Relaxed crystal structures

RhBe2Al (Fm-3m), relaxed in r2SCAN:
{"group": "Fm-3m", "cell": {"a": 5.582}, "sites": [["Rh", "4a", 0, 0, 0], ["Al", "4b", 0.5, 0.5, 0.5], ["Be", "8c", 0.25, 0.25, 0.25]]}

RuRh3Be16Al4 (P-43m), relaxed in r2SCAN:
{"group": "P-43m", "cell": {"a": 6.097}, "sites": [["Ru", "1a", 0, 0, 0], ["Rh", "3c", 0, 0.5, 0.5], ["Al", "4e", 0.2495, 0.2495, 0.2495], ["Be", "4e", 0.6257, 0.6257, 0.6257], ["Be", "12i", 0.1242, 0.1242, 0.6278]]}

FeRh3Be16Al4 (P-43m), relaxed in r2SCAN:
{"group": "P-43m", "cell": {"a": 6.062}, "sites": [["Fe", "1a", 0, 0, 0], ["Rh", "3c", 0, 0.5, 0.5], ["Al", "4e", 0.2469, 0.2469, 0.2469], ["Be", "4e", 0.6259, 0.6259, 0.6259], ["Be", "12i", 0.1234, 0.1234, 0.63]]}

NiRh3Be16Al4 (P-43m), relaxed in r2SCAN:
{"group": "P-43m", "cell": {"a": 6.076}, "sites": [["Ni", "1a", 0, 0, 0], ["Rh", "3c", 0, 0.5, 0.5], ["Al", "4e", 0.2496, 0.2496, 0.2496], ["Be", "4e", 0.6258, 0.6258, 0.6258], ["Be", "12i", 0.1258, 0.1258, 0.6264]]}

ReRh3Be16Al4 (P-43m), relaxed in r2SCAN:
{"group": "P-43m", "cell": {"a": 6.118}, "sites": [["Re", "1a", 0, 0, 0], ["Rh", "3c", 0, 0.5, 0.5], ["Al", "4e", 0.2516, 0.2516, 0.2516], ["Be", "4e", 0.626, 0.626, 0.626], ["Be", "12i", 0.1238, 0.1238, 0.6297]]}

RuRh3Be16Al4 (P3m1), relaxed in r2SCAN:
{"group": "P3m1", "cell": {"a": 4.318, "c": 14.048}, "sites": [["Ru", "1b", "1/3", "2/3", 0.0284], ["Al", "1b", "1/3", "2/3", 0.2162], ["Rh", "1c", "2/3", "1/3", 0.2817], ["Al", "1c", "2/3", "1/3", 0.468], ["Rh", "1b", "1/3", "2/3", 0.5293], ["Al", "1b", "1/3", "2/3", 0.7185], ["Rh", "1c", "2/3", "1/3", 0.7766], ["Al", "1c", "2/3", "1/3", 0.9695], ["Be", "1a", 0, 0, 0.0024], ["Be", "1a", 0, 0, 0.2521], ["Be", "1a", 0, 0, 0.5024], ["Be", "1a", 0, 0, 0.7535], ["Be", "3d", 0.833, 0.167, 0.125], ["Be", "3d", 0.8327, 0.1673, 0.6249], ["Be", "3d", 0.1673, 0.8327, 0.3749], ["Be", "3d", 0.1681, 0.8319, 0.8761]]}

RuRh3Be16Al4 (R3m), relaxed in r2SCAN:
{"group": "R3m", "cell": {"a": 4.311, "c": 42.243}, "sites": [["Ru", "3a", 0, 0, 0], ["Rh", "3a", 0, 0, 0.2493], ["Rh", "3a", 0, 0, 0.5], ["Rh", "3a", 0, 0, 0.7508], ["Al", "3a", 0, 0, 0.062], ["Al", "3a", 0, 0, 0.3128], ["Al", "3a", 0, 0, 0.5629], ["Al", "3a", 0, 0, 0.8125], ["Be", "3a", 0, 0, 0.1563], ["Be", "3a", 0, 0, 0.4064], ["Be", "3a", 0, 0, 0.6566], ["Be", "3a", 0, 0, 0.9064], ["Be", "9b", 0.5002, 0.4998, 0.0311], ["Be", "9b", 0.5015, 0.4985, 0.2816], ["Be", "9b", 0.5005, 0.4995, 0.5311], ["Be", "9b", 0.5005, 0.4995, 0.7811]]}

RuRh3Be16Al4 (Pm), relaxed in r2SCAN:
{"group": "Pm", "cell": {"a": 7.479, "b": 4.319, "c": 7.019, "beta": 89.99}, "sites": [["Ru", "1a", 0.3336, 0, 0.0573], ["Rh", "1b", 0.8331, 0.5, 0.0576], ["Rh", "1a", 0.668, 0, 0.5581], ["Rh", "1b", 0.1654, 0.5, 0.558], ["Al", "1a", 0.3334, 0, 0.4342], ["Al", "1b", 0.8333, 0.5, 0.4348], ["Al", "1a", 0.6654, 0, 0.9373], ["Al", "1b", 0.168, 0.5, 0.9374], ["Be", "1a", 0.0026, 0, 0.0046], ["Be", "1b", 0.4976, 0.5, 0.0045], ["Be", "1a", 0.0001, 0, 0.5052], ["Be", "1b", 0.4998, 0.5, 0.506], ["Be", "1a", 0.8331, 0, 0.2503], ["Be", "1b", 0.3326, 0.5, 0.2489], ["Be", "1a", 0.1678, 0, 0.7517], ["Be", "1b", 0.6678, 0.5, 0.7498], ["Be", "2c", 0.5824, 0.2475, 0.2499], ["Be", "2c", 0.0851, 0.2492, 0.2497], ["Be", "2c", 0.9158, 0.2509, 0.7506], ["Be", "2c", 0.4161, 0.2476, 0.7511]]}

OsRh3Be16Al4 (P3m1), relaxed in r2SCAN:
{"group": "P3m1", "cell": {"a": 4.32, "c": 14.045}, "sites": [["Os", "1b", "1/3", "2/3", 0.0281], ["Al", "1b", "1/3", "2/3", 0.2165], ["Rh", "1c", "2/3", "1/3", 0.2817], ["Al", "1c", "2/3", "1/3", 0.4678], ["Rh", "1b", "1/3", "2/3", 0.5294], ["Al", "1b", "1/3", "2/3", 0.7185], ["Rh", "1c", "2/3", "1/3", 0.7767], ["Al", "1c", "2/3", "1/3", 0.9692], ["Be", "1a", 0, 0, 0.0022], ["Be", "1a", 0, 0, 0.2519], ["Be", "1a", 0, 0, 0.5025], ["Be", "1a", 0, 0, 0.7539], ["Be", "3d", 0.833, 0.167, 0.1246], ["Be", "3d", 0.8327, 0.1673, 0.625], ["Be", "3d", 0.1673, 0.8327, 0.3748], ["Be", "3d", 0.1683, 0.8317, 0.8762]]}

FeRh3Be16Al4 (P3m1), relaxed in r2SCAN:
{"group": "P3m1", "cell": {"a": 4.3, "c": 13.96}, "sites": [["Fe", "1b", "1/3", "2/3", 0.0287], ["Al", "1b", "1/3", "2/3", 0.2146], ["Rh", "1c", "2/3", "1/3", 0.2797], ["Al", "1c", "2/3", "1/3", 0.4678], ["Rh", "1b", "1/3", "2/3", 0.5294], ["Al", "1b", "1/3", "2/3", 0.72], ["Rh", "1c", "2/3", "1/3", 0.779], ["Al", "1c", "2/3", "1/3", 0.9709], ["Be", "1a", 0, 0, 0.0026], ["Be", "1a", 0, 0, 0.2503], ["Be", "1a", 0, 0, 0.5018], ["Be", "1a", 0, 0, 0.7546], ["Be", "3d", 0.8329, 0.1671, 0.1227], ["Be", "3d", 0.8329, 0.1671, 0.6255], ["Be", "3d", 0.1672, 0.8328, 0.3737], ["Be", "3d", 0.1686, 0.8314, 0.8788]]}
